Relaxed structures: amorphous In59Sn26Hf15 oxide

A learned potential made each cell by melting and quenching, and DFT then relaxed it at 0 K.

A cell of the glass, with its volume free (Hf5In22O63Sn10), relaxed in r2SCAN+rVV10:
100
Lattice="10.8995 0 0 0 10.8995 0 0 0 10.8995" pbc="T T T"
Hf 7.631 9.179 0.12
O 8.527 0.135 0.222
O 0.764 0.603 0.496
O 6.252 1.994 0.528
Sn 9.573 4.268 0.604
O 4.948 4.837 0.807
O 2.759 3.234 1.056
O 1.508 6.29 1.159
O 4.052 0.421 1.331
In 10.523 7.333 1.368
O 6.255 8.279 1.548
In 2.184 10.215 1.502
Sn 7.932 1.386 1.64
In 4.711 2.875 1.581
Sn 4.853 6.668 1.648
O 9.142 5.896 1.723
O 8.813 8.714 1.853
O 0.167 3.685 2.007
O 8.449 3.232 2.129
Sn 1.915 4.627 2.325
O 3.604 8.391 2.319
O 0.802 8.758 2.438
In 5.141 9.869 2.585
O 6.537 5.954 2.737
O 9.486 0.563 2.768
O 6.663 0.44 2.908
In 0.13 1.88 2.986
O 3.621 5.727 3.046
Sn 7.587 7.589 3.054
O 1.621 0.418 3.271
O 5.549 3.043 3.434
In 10.183 9.667 3.637
In 7.489 4.301 3.711
In 2.29 7.474 3.768
O 2.481 3.284 3.891
O 1.154 5.563 4.015
O 6.218 8.573 4.14
O 9.08 7.863 4.34
O 4.53 10.636 4.479
In 4.361 4.288 4.679
Hf 6.167 1.25 4.782
O 7.716 2.443 4.809
In 2.855 0.948 4.854
O 10.729 2.586 4.895
O 9.204 4.954 4.893
O 0.696 7.964 5.069
O 6.134 5.217 5.308
O 3.644 7.734 5.445
Hf 1.143 4.048 5.475
O 10.507 10.545 5.513
O 4.61 2.161 5.777
Sn 9.93 6.643 5.756
Hf 5.271 8.96 5.875
O 6.611 10.662 6.096
O 1.967 2.147 6.305
In 8.849 3.314 6.328
O 3.057 4.568 6.305
O 2.37 10.349 6.391
Sn 0.649 9.231 6.611
O 0.699 5.778 6.743
In 0.111 1.322 6.763
In 2.775 6.583 7.021
O 6.501 7.801 7.035
O 9.968 8.159 7.145
O 10.764 3.523 7.208
Sn 6.61 5.675 7.219
O 7.054 3.615 7.314
O 8.648 5.956 7.295
O 9.092 1.472 7.437
In 3.627 2.638 7.583
In 7.759 10.893 7.791
O 4.639 6.27 7.934
O 4.541 9.412 7.864
O 1.855 8.254 8.017
O 0.634 10.718 8.312
Sn 2.734 10.083 8.432
O 6.453 1.225 8.787
O 2.091 3.31 8.796
Hf 0.554 4.627 8.757
In 9.212 7.325 8.898
O 3.28 0.967 9.138
O 2.222 5.817 9.126
In 5.536 7.964 9.069
O 8.686 9.584 9.114
O 4.756 3.144 9.298
Sn 6.835 3.177 9.28
O 6.5 5.21 9.255
In 4.285 5.132 9.733
O 10.126 5.702 9.901
O 7.463 7.503 9.992
In 10.406 10.444 10.098
In 5.052 0.673 10.251
O 0.114 3.402 10.321
In 1.98 7.496 10.298
O 5.878 9.721 10.319
O 8.447 3.088 10.367
O 10.754 8.329 10.411
O 2.543 9.477 10.396
In 1.776 2.153 10.464
O 4.218 7.148 10.622

A cell of the glass, with its volume free (Hf6In22O63Sn9), relaxed in r2SCAN+rVV10:
100
Lattice="10.8422 0 0 0 10.8422 0 0 0 10.8422" pbc="T T T"
In 10.155 9.649 0.019
In 7.172 0.696 0.069
O 1.2 5.483 0.239
O 6.454 7.278 0.197
O 0.391 0.585 0.317
O 8.304 2.466 0.507
O 8.972 5.227 0.501
O 3.766 7.203 0.585
O 5.704 2.128 0.789
O 1.014 8.638 0.762
O 3.339 10.209 0.828
O 8.651 10.566 1.228
In 5.128 8.802 1.306
Hf 3.956 1.344 1.52
Sn 7.985 6.942 1.526
In 9.849 1.554 1.684
O 0.557 2.898 1.834
In 2.972 5.246 1.826
In 7.068 3.586 1.891
In 10.539 4.893 2.028
Sn 1.99 9.621 2.27
O 3.392 3.143 2.417
O 6.928 8.459 2.424
O 6.784 5.617 2.475
O 9.757 6.844 2.506
O 5.382 0.403 2.644
O 9.004 3.828 2.962
O 2.611 0.753 3.058
O 4 9.14 3.097
In 7.715 10.198 3.244
O 8.485 1.254 3.314
O 0.219 10.089 3.275
O 1.408 4.892 3.368
O 4.185 6.048 3.351
O 1.789 7.886 3.422
Sn 1.7 2.703 3.473
O 6.62 3.504 4.136
In 10.592 7.971 4.07
Sn 5.988 5.499 4.322
O 10.8 1.956 4.44
Sn 3.584 7.686 4.416
Hf 4.543 10.835 4.471
Sn 8.701 2.764 4.614
O 8.809 8.929 4.598
O 6.355 10.2 4.867
Sn 0.193 0.085 5.16
O 2.256 3.305 5.337
O 5.503 7.324 5.286
O 7.648 5.911 5.439
O 10.645 6.407 5.484
O 2.145 0.428 5.591
In 1.534 5.251 5.594
O 3.854 9.316 5.647
O 4.585 1.582 5.809
O 4.896 4.792 5.898
In 7.181 8.515 5.86
O 2.791 6.812 6.038
O 0.652 9.054 5.988
O 7.622 1.903 6.079
O 9.632 3.861 6.1
In 5.957 3.083 6.346
O 9.66 0.01 6.599
Hf 9.147 5.859 6.613
Sn 2.826 1.982 6.742
In 2.394 9.589 7.096
In 4.548 6.455 7.161
O 8.654 7.703 7.449
O 0.953 1.673 7.571
O 1.083 4.726 7.644
O 6.65 9.624 7.621
In 7.972 0.628 7.701
In 10.27 9.096 7.759
Hf 10.517 3.167 7.86
O 3.24 0.524 8.151
O 3.393 3.278 8.229
O 6.301 3.808 8.271
O 9.369 5.023 8.537
O 3.666 8.691 8.538
O 6.038 6.782 8.559
O 8.971 2.252 8.673
In 4.967 10.332 8.719
O 3.385 6.116 8.901
O 0.523 7.497 8.86
O 1.061 10.036 8.889
O 6.246 1.182 9
O 8.851 10.048 9.188
In 7.374 8.343 9.281
Hf 2.167 4.507 9.387
Hf 1.565 1.109 9.594
In 4.995 2.895 9.691
O 0.752 3.038 9.673
In 7.97 3.865 9.662
In 2.277 8.053 9.986
In 10.271 6.276 10.061
Sn 5.079 6.046 10.236
O 3.234 1.767 10.506
O 6.021 9.799 10.497
O 8.986 7.854 10.72
O 3.764 4.482 10.8
O 6.331 4.515 10.787

A cell of the glass, with its volume free (Hf6In22O65Sn10), relaxed in r2SCAN+rVV10:
103
Lattice="11.0344 0 0 0 11.0344 0 0 0 11.0344" pbc="T T T"
In 2.929 3.305 0.04
O 9.981 2.608 0.189
O 6.789 0.028 0.329
Sn 5.873 7.903 0.26
Sn 2.921 10.003 0.28
O 0.88 10.271 0.278
O 7.282 4.869 0.361
In 8.864 6.133 0.539
Sn 5.48 1.484 0.691
O 10.528 7.401 0.674
In 8.628 1.051 0.774
O 0.738 5.172 1.301
O 7.591 7.776 1.308
O 4.479 9.013 1.267
O 4.484 3.127 1.443
O 5.153 6.275 1.441
O 9.418 10.257 1.424
O 1.755 2.55 1.541
O 2.083 7.611 1.562
O 7.207 2.278 1.764
Hf 10.955 3.375 1.834
In 6.22 4.496 2.091
O 9.283 4.662 2.067
O 2.574 10.755 2.217
In 0.451 10.58 2.295
O 5.178 0.755 2.631
Sn 0.497 6.867 2.554
In 3.636 6.73 2.698
In 8.065 9.253 2.74
O 10.674 1.401 2.829
In 3.188 1.711 2.953
O 0.109 8.809 3.338
In 4.265 9.877 3.32
Hf 6.769 1.633 3.733
O 7.281 5.629 3.678
O 6.153 9.005 3.743
O 8.175 0.126 3.819
O 5.688 3.364 3.849
O 1.921 5.906 3.797
O 10.857 3.837 3.854
O 10.109 6.641 3.942
Sn 9.092 4.902 4.092
O 3.454 8.183 4.122
O 3.01 3.354 4.187
O 8.365 2.854 4.533
O 3.382 0.298 4.63
O 8.368 8.46 4.74
In 10.091 1.321 4.846
O 4.71 5.899 4.843
In 6.44 7.142 4.838
Sn 1.357 4.108 5.1
Hf 10.426 8.382 5.266
O 6.024 0.74 5.36
Hf 4.573 3.94 5.421
In 2.651 6.94 5.592
In 7.164 10.032 5.576
O 10.291 10.378 5.693
O 0.782 2.286 5.819
O 0.547 5.643 6.079
O 1.201 8.357 6.13
O 8.996 4.871 6.193
Hf 4.24 0.099 6.404
O 2.875 4.737 6.377
O 5.2 9.367 6.429
O 3.763 2.194 6.635
O 6.115 3.22 6.6
Sn 8.044 3.18 6.597
O 9.129 1.559 6.806
O 6.763 7.156 6.944
O 9.661 7.417 6.961
O 7.93 9.782 7.514
In 1.763 1.697 7.574
O 3.309 7.233 7.586
O 2.599 10.733 7.557
Sn 10.463 5.66 7.725
In 9.848 10.775 7.753
In 5.127 7.977 8.028
O 5.493 0.676 8.105
In 1.714 8.81 8.104
Sn 4.851 2.556 8.337
O 4.916 4.621 8.291
Hf 8.182 7.727 8.308
In 2.847 5.235 8.41
O 11.018 3.873 8.453
O 8.14 3.493 8.601
O 0.164 1.096 8.69
O 10.773 9.194 8.722
O 1.013 6.472 8.759
O 2.869 2.881 9.01
Sn 9.833 2.478 9.203
O 9.084 6.135 9.272
In 6.893 10.647 9.293
In 6.627 4.728 9.502
O 8.755 0.749 9.601
O 6.398 6.853 9.561
O 5.373 9.188 9.724
O 8.233 8.923 9.925
O 2.585 8.517 9.999
O 5.791 2.717 10.098
O 2.986 5.283 10.479
In 10.159 9.273 10.699
In 1.504 6.713 10.787
O 3.764 0.762 10.907

A cell of the glass, with its volume free (Hf5In22O63Sn10), relaxed in r2SCAN+rVV10:
100
Lattice="10.8848 0 0 0 10.8848 0 0 0 10.8848" pbc="T T T"
O 10.648 6.362 0.145
O 8.778 9.378 0.238
O 1.565 2.723 0.438
O 2.894 8.122 0.387
In 6.821 10.202 0.385
In 0.83 4.624 0.594
O 9.882 3.582 0.782
O 7.996 6.517 0.754
O 2.47 0.402 1.045
Sn 5.806 2.839 1.237
O 4.881 4.903 1.239
Hf 6.012 6.788 1.419
O 10.432 1.116 1.48
O 5.904 8.758 1.601
In 3.825 9.659 1.626
O 6.934 1.059 1.742
O 7.439 3.813 1.7
O 2.192 5.632 1.761
In 9.982 10.057 1.87
O 0.087 8.259 1.996
Hf 1.343 1.82 2.212
In 9.507 6.818 2.174
In 1.887 7.416 2.583
O 4.565 2.896 2.835
In 8.984 2.944 2.785
O 4.443 6.899 2.842
Hf 3.669 4.839 2.98
O 8.292 9.551 2.985
O 4.845 10.853 2.989
O 2.055 3.562 3.226
O 9.895 4.993 3.192
O 7.04 6.513 3.317
O 2.709 9.069 3.312
Sn 6.811 10.817 3.477
O 2.276 0.865 3.731
O 10.799 2.449 3.923
O 10.847 10.301 4.059
O 8.483 1.091 4.182
Sn 4.128 1.442 4.194
O 9.51 7.261 4.318
O 1.953 6.198 4.428
O 7.74 3.788 4.46
In 0.648 4.487 4.624
Sn 5.569 7.152 4.611
O 4.743 5.207 4.742
Sn 8.435 5.61 4.746
Sn 1.898 10.026 4.817
O 5.965 1.134 4.944
In 8.871 9.033 4.972
O 6.588 9.225 4.969
Sn 10.275 0.982 5.292
O 3.616 2.662 5.72
O 4.126 7.864 5.723
O 3.69 10.718 5.683
In 7.533 2.23 5.824
O 9.942 5.067 6.031
O 7.113 6.621 6.043
O 1.352 8.615 6.161
O 1.138 0.487 6.303
Sn 2.487 6.929 6.333
O 9.575 10.217 6.495
O 9.534 2.276 6.603
In 4.798 4.241 6.564
In 5.559 10.284 6.611
O 1.985 4.927 6.725
In 2.959 1.243 7.119
O 7.102 0.696 7.279
O 6.571 3.368 7.274
In 9.348 4.098 7.763
O 5.131 5.861 7.855
O 5.566 8.72 7.94
In 0.671 9.85 7.909
Hf 6.73 7.035 8.047
O 4.674 0.883 8.254
O 2.73 7.324 8.305
O 4 3.571 8.438
In 8.536 10.595 8.424
Sn 2.024 3.954 8.509
O 8.086 8.545 8.459
O 1.97 1.917 8.838
O 2.568 10.18 8.831
Hf 6.23 2.105 8.899
O 8.294 5.813 8.878
O 0.038 8.202 8.965
O 10.395 0.292 9.121
O 0.127 3.951 9.065
O 8.552 2.863 9.258
In 4.073 8.592 9.361
O 7.266 0.666 9.838
In 4.606 5.121 9.84
O 2.426 5.235 10.009
In 1.482 7.233 10.036
In 9.195 7.627 9.978
Sn 3.266 0.774 10.091
In 10.418 2.045 10.201
O 6.282 3.81 10.167
O 5.631 6.982 10.213
O 4.753 2.007 10.644
O 4.698 10.186 10.612
In 8.228 4.507 10.673

A cell of the glass, with its volume free (Hf6In22O63Sn9), relaxed in r2SCAN+rVV10:
100
Lattice="10.8722 0 0 0 10.8722 0 0 0 10.8722" pbc="T T T"
O 9.053 4.232 0.169
O 6.25 8.261 0.22
O 4.423 2.486 0.279
O 5.623 5.512 0.315
O 5.125 10.798 0.281
O 8.528 9.441 0.597
O 7.429 1.792 0.712
O 3.654 7.714 0.743
O 0.4 8.601 0.711
O 8.5 6.596 1.229
O 0.587 5.526 1.305
O 3.24 4.764 1.382
In 0.811 10.582 1.38
Sn 1.515 3.554 1.729
In 1.823 7.313 1.692
In 5.598 1.608 1.791
In 4.563 9.329 1.777
O 1.853 1.542 1.956
Sn 7.499 8.147 1.98
In 9.018 1.535 2.091
O 10.354 3.157 2.173
Hf 9.207 4.825 2.323
Sn 5.09 5.28 2.256
O 2.473 9.606 2.3
O 6.597 9.829 2.479
O 7.112 4.646 2.637
O 10.049 10.774 2.701
O 5.751 7.223 2.828
O 4.663 0.281 3.135
O 5.026 3.245 3.141
O 7.303 1.596 3.532
O 10.146 6.072 3.518
In 2.668 0.471 3.572
O 1.792 3.883 3.641
O 1.759 7.281 3.784
O 8.443 8.308 3.817
O 4.087 5.494 4.014
O 8.863 3.85 4.241
Hf 6.875 3.499 4.395
In 6.493 10.587 4.378
In 9.883 9.778 4.511
Sn 3.539 3.606 4.711
In 1.03 5.541 4.684
O 1.103 10.388 4.685
In 8.695 6.507 4.932
In 5.128 7.043 4.953
O 2.957 1.722 5.18
O 3.833 8.762 5.227
O 6.861 5.555 5.352
Sn 1.836 8.608 5.351
O 5.254 3.44 5.777
O 10.66 8.309 5.818
O 6.199 8.673 5.824
O 10.393 1.535 6
O 8.394 10.271 6.015
O 5.627 0.349 6.077
O 2.214 4.314 6.055
O 10.26 5.336 6.09
In 9.603 3.4 6.248
O 7.514 3.118 6.478
In 1.535 1.123 6.573
O 1.713 7.021 6.618
O 4.659 6.154 6.816
O 2.46 10.055 6.899
O 8.582 7.074 6.982
Hf 4.574 9.72 7.041
Sn 7.621 8.746 7.232
In 5.778 1.981 7.385
Hf 6.203 4.944 7.37
Hf 10.644 6.882 7.471
In 9.216 0.575 7.579
In 2.811 5.481 7.603
O 4.55 0.534 8.24
O 0.25 0.167 8.255
O 4.816 3.744 8.323
O 2.218 2.025 8.403
O 0.768 5.37 8.397
O 6.089 9.173 8.436
O 9.88 2.695 8.506
O 7.465 1.108 8.786
O 6.324 6.474 8.776
O 3.683 8.746 8.783
O 8.71 9.513 8.793
In 1.795 9.587 8.834
O 0.331 8.248 8.87
O 7.385 4.087 8.99
Sn 0.602 1.758 9.548
O 3.394 6.014 9.49
O 9.429 6.601 9.511
Sn 8.365 2.602 9.943
Hf 4.81 7.457 9.853
In 3.684 1.032 9.972
In 0.009 5.064 10.228
In 6.932 10.221 10.173
In 4.092 4.277 10.304
In 7.58 5.743 10.33
Sn 9.758 8.435 10.282
O 1.82 0.139 10.406
O 1.31 3.369 10.59
O 9.95 1.293 10.812

A cell of the glass, with its volume free (Hf5In22O63Sn10), relaxed in r2SCAN+rVV10:
100
Lattice="10.8824 0 0 0 10.8824 0 0 0 10.8824" pbc="T T T"
In 1.256 8.057 0.147
Sn 8.79 9.463 0.217
O 10.429 6.536 0.443
O 4.092 6.408 0.516
Hf 6.071 7.525 0.539
In 2.266 0.394 0.735
O 8.847 4.381 0.701
O 4.627 0.235 0.765
O 6.928 2.522 0.873
O 6.842 9.388 0.877
Hf 8.995 2.351 1
O 8.719 0.344 1.142
Sn 4.902 2.16 1.24
O 2.787 2.348 1.406
In 6.817 4.582 1.504
In 0.4 4.924 1.451
O 10.827 2.938 1.724
O 7.384 6.617 1.85
O 4.859 8.47 1.886
O 0.374 0.173 2.138
O 4.835 4.056 2.07
O 1.5 8.13 2.14
O 9.332 8.879 2.134
In 3.365 7.264 2.485
In 5.753 10.214 2.5
O 2.094 5.425 2.783
O 2.748 0.125 3.004
In 1.348 1.966 2.962
Sn 8.932 7.109 3.012
Sn 9.321 10.828 3.042
O 5.435 1.425 3.124
O 8.852 1.951 3.153
O 10.097 5.385 3.202
O 7.513 4.21 3.479
In 1.3 9.635 3.697
In 3.777 4.491 3.902
O 4.701 6.423 3.882
O 7.515 10.321 3.893
Sn 9.347 3.704 4.21
O 10.38 7.747 4.303
O 2.872 2.654 4.423
In 1.106 6.424 4.52
O 2.485 8.056 4.521
In 6.49 2.706 4.554
O 0.276 2.918 4.581
O 10.507 10.609 4.624
In 3.875 0.81 4.666
O 7.714 6.992 4.661
O 4.964 9.772 4.69
O 5.416 4.376 5.379
Hf 5.889 6.389 5.446
O 2.271 4.99 5.575
O 8.259 2.84 5.747
Sn 6.649 10.41 5.73
O 2.339 10.717 5.757
O 5.602 1.289 5.856
O 9.56 5.009 5.89
Hf 1.606 3.094 6.112
In 9.362 7.065 6.069
In 3.6 8.852 6.118
In 10.036 0.049 6.592
O 0.75 7.108 6.647
O 6.455 8.618 6.616
O 4.303 6.918 6.792
O 8.035 0.426 6.883
O 9.333 8.917 6.999
O 0.353 1.752 7.239
O 3.134 2.109 7.157
Sn 8.247 4.198 7.246
O 6.985 5.829 7.229
In 2.292 5.921 7.601
Sn 2.14 0.403 7.806
O 1.157 4.131 7.778
O 0.641 10.013 7.752
O 3.596 9.899 7.939
In 4.82 2.61 8.29
O 6.882 3.121 8.254
Sn 0.045 8.203 8.283
In 7.63 8.521 8.33
O 9.334 6.856 8.355
O 3.845 4.838 8.624
In 5.403 6.157 8.658
O 9.462 4.294 8.841
O 5.611 0.728 8.866
In 7.641 1.248 8.866
Sn 0.335 2.929 9.191
O 1.597 7.213 9.154
O 5.611 8.138 9.441
O 8.158 10.23 9.364
O 1.713 1.376 9.591
In 4.617 10.013 9.79
O 9.58 1.915 9.938
O 10.546 9.076 10.149
Hf 8.894 5.85 10.172
O 4.546 2.984 10.324
O 6.676 5.624 10.345
O 8.028 7.717 10.351
O 1.269 4.27 10.5
O 2.651 9.591 10.569
In 3.327 4.555 10.789
